Relaxed surfaces of BaLaCuTe3 (Pnma)

Miller indices refer to the conventional cell with roughly a = 11.8 Å, b = 4.5 Å, c = 14.7 Å. A slab's termination, or an adsorbate's site, needn't be the most stable one. Unless it was free, the lattice is the bulk crystal's, which may come from another functional.

A (001) slab (4 Ba, 4 Cu, 4 La and 12 Te atoms), relaxed in r2SCAN:
24
Lattice="4.5455 0 0 0 12.0087 0 0 0 30.8114" pbc="T T F"
Ba 3.409 9.227 8.637
Te 1.136 6.94 9.504
Te 1.136 11.411 9.69
Te 3.409 3.091 10.604
Cu 1.136 9.12 11.107
La 3.409 5.963 11.64
La 3.409 0.307 11.875
Cu 1.136 3.119 12.139
Te 3.409 9.102 12.553
Te 1.136 5.285 13.765
Te 1.136 1.114 13.93
Ba 1.136 8.747 15.251
Ba 3.409 3.262 15.56
Te 3.409 10.894 16.881
Te 3.409 6.723 17.046
Te 1.136 2.907 18.259
Cu 3.409 8.889 18.673
La 1.136 11.702 18.936
La 1.136 6.046 19.171
Cu 3.409 2.889 19.704
Te 1.136 8.917 20.208
Te 3.409 0.598 21.122
Te 3.409 5.069 21.307
Ba 1.136 2.781 22.174

A (001) slab (4 Ba, 4 Cu, 4 La and 12 Te atoms), relaxed in r2SCAN with the first 10 atoms held:
24
Lattice="4.5455 0 0 0 12.0087 0 0 0 30.529" pbc="T T F"
Ba 3.409 9.337 13.576
Ba 1.136 2.672 13.653
Te 1.136 7.148 15.162
Te 1.136 11.357 15.367
Te 3.409 3.149 16.301
Cu 1.136 9.156 16.872
La 3.409 6.21 17.2
La 3.409 0.206 17.496
Cu 1.136 3.152 17.823
Te 3.409 9.153 18.394
Te 3.409 6.688 7.829
Te 1.136 2.449 8.629
La 1.136 5.51 9.629
Cu 3.409 8.088 9.896
La 1.136 11.772 9.961
Cu 3.409 2.527 10.152
Te 1.136 8.736 10.954
Te 3.409 4.593 11.834
Te 3.409 0.489 11.91
Te 1.136 1.147 19.437
Te 1.136 5.256 19.428
Ba 3.409 2.989 21.063
Ba 1.136 10.294 21.245
Te 3.409 0.085 22.755

A (101) slab (8 Ba, 8 Cu, 8 La and 24 Te atoms), relaxed in r2SCAN:
48
Lattice="4.5455 0 0 0 19.1638 0 0 0 35.3462" pbc="T T F"
Te 1.136 0.434 8.846
Cu 3.409 1.721 8.826
Te 3.409 4.317 8.982
Te 1.136 14.574 9.835
Te 1.136 10.132 10.384
Ba 3.409 17.454 10.397
La 3.409 12.412 10.521
Ba 3.409 7.441 10.691
La 1.136 3.031 10.784
Cu 1.136 14.663 12.458
Te 1.136 5.732 12.562
Te 3.409 1.968 12.884
Te 1.136 17.226 13.08
Cu 3.409 4.533 13.486
Te 3.409 13.414 13.454
Te 3.409 9.096 14.857
La 3.409 16.198 15.053
Ba 1.136 2.06 15.525
La 1.136 6.903 15.485
Ba 1.136 11.683 15.59
Te 3.409 4.719 16.134
Te 3.409 18.811 16.849
Te 1.136 15.084 17.064
Cu 3.409 9.046 17.511
Cu 1.136 17.643 17.835
Te 3.409 11.605 18.283
Te 1.136 7.878 18.498
Te 1.136 2.806 19.212
Ba 3.409 5.465 19.821
Ba 3.409 15.006 19.757
La 3.409 0.622 19.861
La 1.136 10.491 20.293
Te 1.136 17.593 20.489
Cu 1.136 2.992 21.86
Te 1.136 13.275 21.892
Te 3.409 9.463 22.266
Te 1.136 5.557 22.462
Te 3.409 1.793 22.784
Cu 3.409 12.026 22.888
La 3.409 4.494 24.562
Ba 1.136 0.084 24.655
La 1.136 14.277 24.825
Ba 1.136 9.235 24.949
Te 3.409 16.557 24.962
Te 3.409 12.115 25.511
Te 1.136 3.208 26.364
Cu 1.136 5.804 26.52
Te 3.409 7.092 26.5

A (100) slab (4 Ba, 4 Cu, 4 La and 12 Te atoms), relaxed in r2SCAN:
24
Lattice="4.5455 0 0 0 14.9346 0 0 0 29.1129" pbc="T T F"
Te 1.136 8.902 8.285
La 3.409 10.936 8.966
Te 1.136 13.148 9.671
Te 1.136 2.634 11.098
Ba 1.136 7.615 11.406
Ba 3.409 14.905 11.727
Cu 3.409 3.683 11.773
Cu 1.136 11.659 11.833
Te 3.409 10.133 11.97
Te 3.409 5.783 13.285
Te 1.136 13.282 13.923
La 1.136 3.665 14.16
La 3.409 11.27 14.953
Te 3.409 1.653 15.19
Te 1.136 9.151 15.828
Te 1.136 4.802 17.143
Cu 3.409 3.275 17.28
Cu 1.136 11.251 17.34
Ba 1.136 0.029 17.386
Ba 3.409 7.32 17.707
Te 3.409 12.301 18.015
Te 3.409 1.786 19.442
La 1.136 3.999 20.147
Te 3.409 6.033 20.828

A (012) slab (12 Ba, 12 Cu, 12 La and 36 Te atoms), relaxed in r2SCAN:
72
Lattice="12.0087 0 0 0 17.484 0 0 0 28.8951" pbc="T T F"
Te 0.476 16.394 8.52
Cu 2.728 15.165 8.588
Te 4.813 16.605 8.66
Te 2.803 12.642 9.085
Ba 9.52 0.163 9.622
La 11.837 13.577 9.683
La 5.652 13.902 9.784
Ba 3.428 9.369 9.903
Te 8.808 14.446 10.209
Te 10.848 10.632 10.418
Te 5.444 6.636 10.488
Cu 3.208 5.444 10.616
Te 6.589 10.868 10.559
Te 1.154 6.9 10.716
Te 3.123 2.939 11.033
Ba 2.607 17.028 11.344
Ba 8.587 8.176 11.372
Cu 8.845 12.014 11.419
La 6.096 3.786 11.636
La 0.31 4.124 11.821
Cu 2.811 12.924 11.76
Te 9.152 4.647 11.898
Te 7.145 0.79 12.189
Te 11.38 1.014 12.359
Te 0.641 14.232 12.62
Te 4.787 14.427 12.714
Cu 9.135 2.236 13.109
Te 2.848 10.499 13.058
La 11.758 11.206 13.394
Ba 9.334 15.661 13.445
Ba 3.324 7.091 13.615
La 5.805 11.529 13.598
Cu 3.151 3.058 13.699
Te 10.812 8.237 14.145
Te 8.859 12.218 14.12
Te 6.666 8.451 14.3
Te 5.343 4.306 14.595
Te 3.149 0.539 14.775
Te 1.197 4.52 14.75
Cu 8.857 9.699 15.196
La 6.204 1.228 15.297
Ba 8.684 5.666 15.28
La 0.25 1.551 15.501
Ba 2.675 14.58 15.45
Te 9.161 2.258 15.837
Cu 2.873 10.521 15.786
Te 7.222 15.814 16.181
Te 11.368 16.009 16.275
Te 0.628 11.743 16.536
Te 4.863 11.967 16.706
Te 2.857 8.11 16.997
La 11.699 8.633 17.074
Cu 9.198 17.317 17.135
La 5.913 8.971 17.259
Cu 3.164 0.743 17.476
Ba 3.422 4.581 17.523
Ba 9.402 13.213 17.552
Te 8.886 9.818 17.863
Te 10.855 5.857 18.179
Te 5.42 1.889 18.336
Cu 8.8 7.313 18.279
Te 6.564 6.121 18.407
Te 1.161 2.125 18.477
Te 3.201 15.795 18.686
Ba 8.581 3.388 18.992
La 6.357 16.339 19.111
La 0.172 16.664 19.212
Ba 2.489 12.594 19.273
Te 9.205 0.115 19.81
Te 7.196 13.636 20.235
Cu 9.281 15.076 20.307
Te 11.533 13.847 20.375
